Relaxed structures: P4/nmm CaHCl(001) on Fd-3m Si(100)

5 cells of CaHCl(001) on 5 of Si(100), with [1-20] along [01-3]; the film is strained by +0.9% and +0.9% in the plane and −1.1% along its normal. The learned potential PET-MAD placed the film on the substrate, for up to three pairs of terminations. DFT then relaxed up to 6 Å on each side of the interface, with the rest of the substrate held and the rest of the film rigid, and the same atoms of each slab alone.

The interface (30 Ca, 30 Cl, 40 H and 85 Si atoms), relaxed in r2SCAN+rVV10:
185
Lattice="3.8403 7.6806 0 -7.6806 3.8403 0 0 0 57.6" pbc="T T F"
H -1.918 1.659 7.061
H -5.758 5.5 7.061
H -1.918 5.5 7.061
H 1.923 5.5 7.061
H -1.918 9.34 7.061
H -5.766 3.691 8.211
H -1.926 3.691 8.211
H -5.766 7.531 8.211
H -1.926 7.531 8.211
H 1.915 7.531 8.211
Si -1.921 2.223 8.435
Si -5.761 6.063 8.435
Si -1.92 6.063 8.435
Si 1.92 6.063 8.435
Si -1.921 9.904 8.435
Si -0.001 1.895 9.726
Si -3.842 5.736 9.726
Si -0.001 5.736 9.726
Si -3.842 9.576 9.726
Si -0.001 9.576 9.726
Si -3.84 3.818 11.082
Si 0 3.818 11.082
Si -3.84 7.658 11.082
Si 0 7.658 11.082
Si -3.84 11.498 11.082
Si -5.761 3.842 12.439
Si -1.921 3.842 12.439
Si 1.92 3.842 12.439
Si -1.921 7.683 12.439
Si 1.92 7.683 12.439
Si -1.92 1.92 13.793
Si -5.76 5.76 13.793
Si -1.92 5.76 13.793
Si 1.92 5.76 13.793
Si -1.92 9.601 13.793
Si -3.84 1.92 15.151
Si 0 1.92 15.151
Si -3.84 5.76 15.151
Si 0 5.76 15.151
Si -3.84 9.601 15.151
Si 0 0 16.509
Si -3.84 3.84 16.509
Si 0 3.84 16.509
Si -3.84 7.681 16.509
Si 0 7.681 16.509
Si -5.76 3.84 17.866
Si -1.92 3.84 17.866
Si 1.92 3.84 17.866
Si -1.92 7.681 17.866
Si 1.92 7.681 17.866
Si -1.92 1.92 19.224
Si -5.76 5.76 19.224
Si -1.92 5.76 19.224
Si 1.92 5.76 19.224
Si -1.92 9.601 19.224
Si -3.84 1.92 20.582
Si 0 1.92 20.582
Si -3.84 5.76 20.582
Si 0 5.76 20.582
Si -3.84 9.601 20.582
Si 0 0 21.94
Si -3.84 3.84 21.94
Si 0 3.84 21.94
Si -3.84 7.681 21.94
Si 0 7.681 21.94
Si -5.76 3.84 23.297
Si -1.92 3.84 23.297
Si 1.92 3.84 23.297
Si -1.92 7.681 23.297
Si 1.92 7.681 23.297
Si -1.92 1.92 24.655
Si -5.76 5.76 24.655
Si -1.92 5.76 24.655
Si 1.92 5.76 24.655
Si -1.92 9.601 24.655
Si -0.004 1.825 25.999
Si -3.838 1.965 26.003
Si -0.003 5.718 26.009
Si -3.834 5.857 26.001
Si -3.846 9.591 26.061
Si -0.028 3.723 27.32
Si -3.864 3.947 27.301
Si -0.056 7.684 27.314
Si -3.813 7.711 27.486
Si -3.847 11.486 27.471
Si -1.945 3.891 28.658
Si -5.69 3.873 28.757
Si -5.806 7.556 28.767
Si -1.841 7.719 28.833
Si 1.836 7.674 28.801
Si 0.847 5.677 29.535
Si -2.852 1.988 29.723
Si -6.377 5.691 30.1
Si -1.44 5.703 30.07
Si -1.341 9.693 30.11
Cl -2.132 2.205 32.021
Cl -4.505 5.502 32.033
Cl 1.093 4.697 32.329
Cl -3.836 10.729 32.307
Cl -1.316 7.676 32.616
Ca -4.899 2.689 33.246
Ca 0.569 1.906 33.26
Ca -1.722 5.034 33.256
Ca 1.338 7.277 33.512
Ca -4.051 8.098 33.453
H -0.624 3.438 34.54
H -3.29 3.851 34.508
H -0.98 0.828 34.647
H -5.967 4.246 34.59
H -2.949 6.484 34.649
H -5.596 6.89 34.641
H 2.482 5.758 34.747
H -0.193 6.087 34.713
H 0.222 8.908 34.664
H -2.537 9.27 34.691
Ca -2.136 2.338 35.95
Ca -4.439 5.363 35.938
Ca -1.363 7.689 35.897
Ca 0.935 4.586 35.97
Ca -3.659 10.778 35.968
Cl 0.556 1.925 36.992
Cl -4.82 2.693 36.992
Cl -1.748 4.997 36.992
Cl 1.324 7.302 36.992
Cl -4.052 8.07 36.992
Cl -2.131 2.31 39.005
Cl 0.941 4.614 39.005
Cl -4.435 5.383 39.005
Cl -1.363 7.687 39.005
Cl -3.667 10.759 39.005
Ca 0.556 1.926 40.055
Ca -4.821 2.694 40.055
Ca -1.749 4.998 40.055
Ca 1.324 7.302 40.055
Ca -4.053 8.071 40.055
H -0.98 0.772 41.366
H -0.598 3.463 41.367
H -3.284 3.844 41.366
H -5.974 4.231 41.367
H 2.474 5.767 41.367
H -0.212 6.148 41.366
H -2.902 6.535 41.367
H -5.588 6.916 41.366
H 0.17 8.839 41.367
H -2.516 9.22 41.366
Ca -2.132 2.31 42.678
Ca 0.94 4.614 42.678
Ca -4.437 5.382 42.678
Ca -1.364 7.686 42.678
Ca -3.669 10.758 42.678
Cl 0.556 1.925 43.728
Cl -4.82 2.693 43.728
Cl -1.748 4.997 43.728
Cl 1.324 7.302 43.728
Cl -4.052 8.07 43.728
Cl -2.131 2.31 45.741
Cl 0.941 4.614 45.741
Cl -4.435 5.383 45.741
Cl -1.363 7.687 45.741
Cl -3.667 10.759 45.741
Ca 0.547 1.928 46.786
Ca -4.829 2.696 46.786
Ca -1.757 5 46.786
Ca 1.316 7.304 46.786
Ca -4.061 8.072 46.786
H -0.988 0.774 48.091
H -0.601 3.464 48.09
H -3.292 3.846 48.091
H -5.978 4.232 48.09
H 2.471 5.768 48.09
H -0.22 6.15 48.091
H -2.906 6.536 48.09
H -5.596 6.918 48.091
H 0.167 8.84 48.09
H -2.524 9.223 48.091
Ca -2.137 2.312 49.386
Ca 0.935 4.616 49.386
Ca -4.441 5.384 49.386
Ca -1.369 7.688 49.386
Ca -3.673 10.76 49.386
Cl 0.552 1.929 50.526
Cl -4.824 2.697 50.526
Cl -1.752 5.002 50.526
Cl 1.32 7.306 50.526
Cl -4.056 8.074 50.526

The strained slab of P4/nmm CaHCl(001) alone (30 Ca, 30 Cl and 30 H atoms), relaxed in r2SCAN+rVV10:
90
Lattice="3.8403 7.6806 0 -7.6806 3.8403 0 0 0 32" pbc="T T F"
Cl -2.12 2.296 6.845
Cl 0.956 4.601 6.842
Cl -4.426 5.365 6.84
Cl -1.354 7.669 6.847
Cl -3.656 10.745 6.844
Ca 0.566 1.909 7.981
Ca -4.812 2.68 7.98
Ca -1.738 4.982 7.979
Ca 1.335 7.285 7.982
Ca -4.045 8.055 7.98
H -0.971 0.757 9.277
H -0.59 3.442 9.275
H -3.274 3.826 9.274
H -5.965 4.21 9.277
H 2.485 5.747 9.279
H -0.205 6.131 9.277
H -2.893 6.514 9.276
H -5.58 6.898 9.278
H 0.18 8.82 9.276
H -2.508 9.204 9.276
Ca -2.122 2.291 10.578
Ca 0.949 4.594 10.579
Ca -4.426 5.361 10.577
Ca -1.355 7.667 10.576
Ca -3.657 10.74 10.58
Cl 0.567 1.903 11.625
Cl -4.81 2.671 11.625
Cl -1.737 4.975 11.625
Cl 1.335 7.279 11.625
Cl -4.042 8.047 11.625
Cl -2.12 2.288 13.638
Cl 0.952 4.592 13.638
Cl -4.425 5.36 13.638
Cl -1.352 7.665 13.638
Cl -3.657 10.737 13.638
Ca 0.566 1.904 14.688
Ca -4.81 2.672 14.688
Ca -1.738 4.976 14.688
Ca 1.334 7.28 14.688
Ca -4.042 8.048 14.688
H -0.969 0.75 16
H -0.587 3.441 16
H -3.274 3.822 16
H -5.964 4.209 16
H 2.485 5.745 16
H -0.201 6.126 16
H -2.892 6.513 16
H -5.578 6.894 16
H 0.181 8.817 16
H -2.506 9.198 16
Ca -2.122 2.288 17.311
Ca 0.95 4.592 17.311
Ca -4.426 5.36 17.311
Ca -1.354 7.664 17.311
Ca -3.658 10.736 17.311
Cl 0.567 1.903 18.361
Cl -4.81 2.671 18.361
Cl -1.737 4.975 18.361
Cl 1.335 7.279 18.361
Cl -4.042 8.047 18.361
Cl -2.12 2.288 20.374
Cl 0.952 4.592 20.374
Cl -4.425 5.36 20.374
Cl -1.352 7.665 20.374
Cl -3.657 10.737 20.374
Ca 0.558 1.905 21.419
Ca -4.818 2.673 21.419
Ca -1.746 4.978 21.419
Ca 1.326 7.282 21.419
Ca -4.05 8.05 21.419
H -0.977 0.752 22.724
H -0.591 3.441 22.724
H -3.282 3.824 22.724
H -5.967 4.209 22.724
H 2.481 5.746 22.724
H -0.209 6.128 22.724
H -2.895 6.514 22.724
H -5.586 6.896 22.724
H 0.177 8.818 22.724
H -2.514 9.2 22.724
Ca -2.126 2.289 24.019
Ca 0.946 4.593 24.019
Ca -4.43 5.362 24.019
Ca -1.358 7.666 24.019
Ca -3.662 10.738 24.019
Cl 0.563 1.907 25.16
Cl -4.814 2.675 25.16
Cl -1.742 4.979 25.16
Cl 1.331 7.284 25.16
Cl -4.046 8.052 25.16
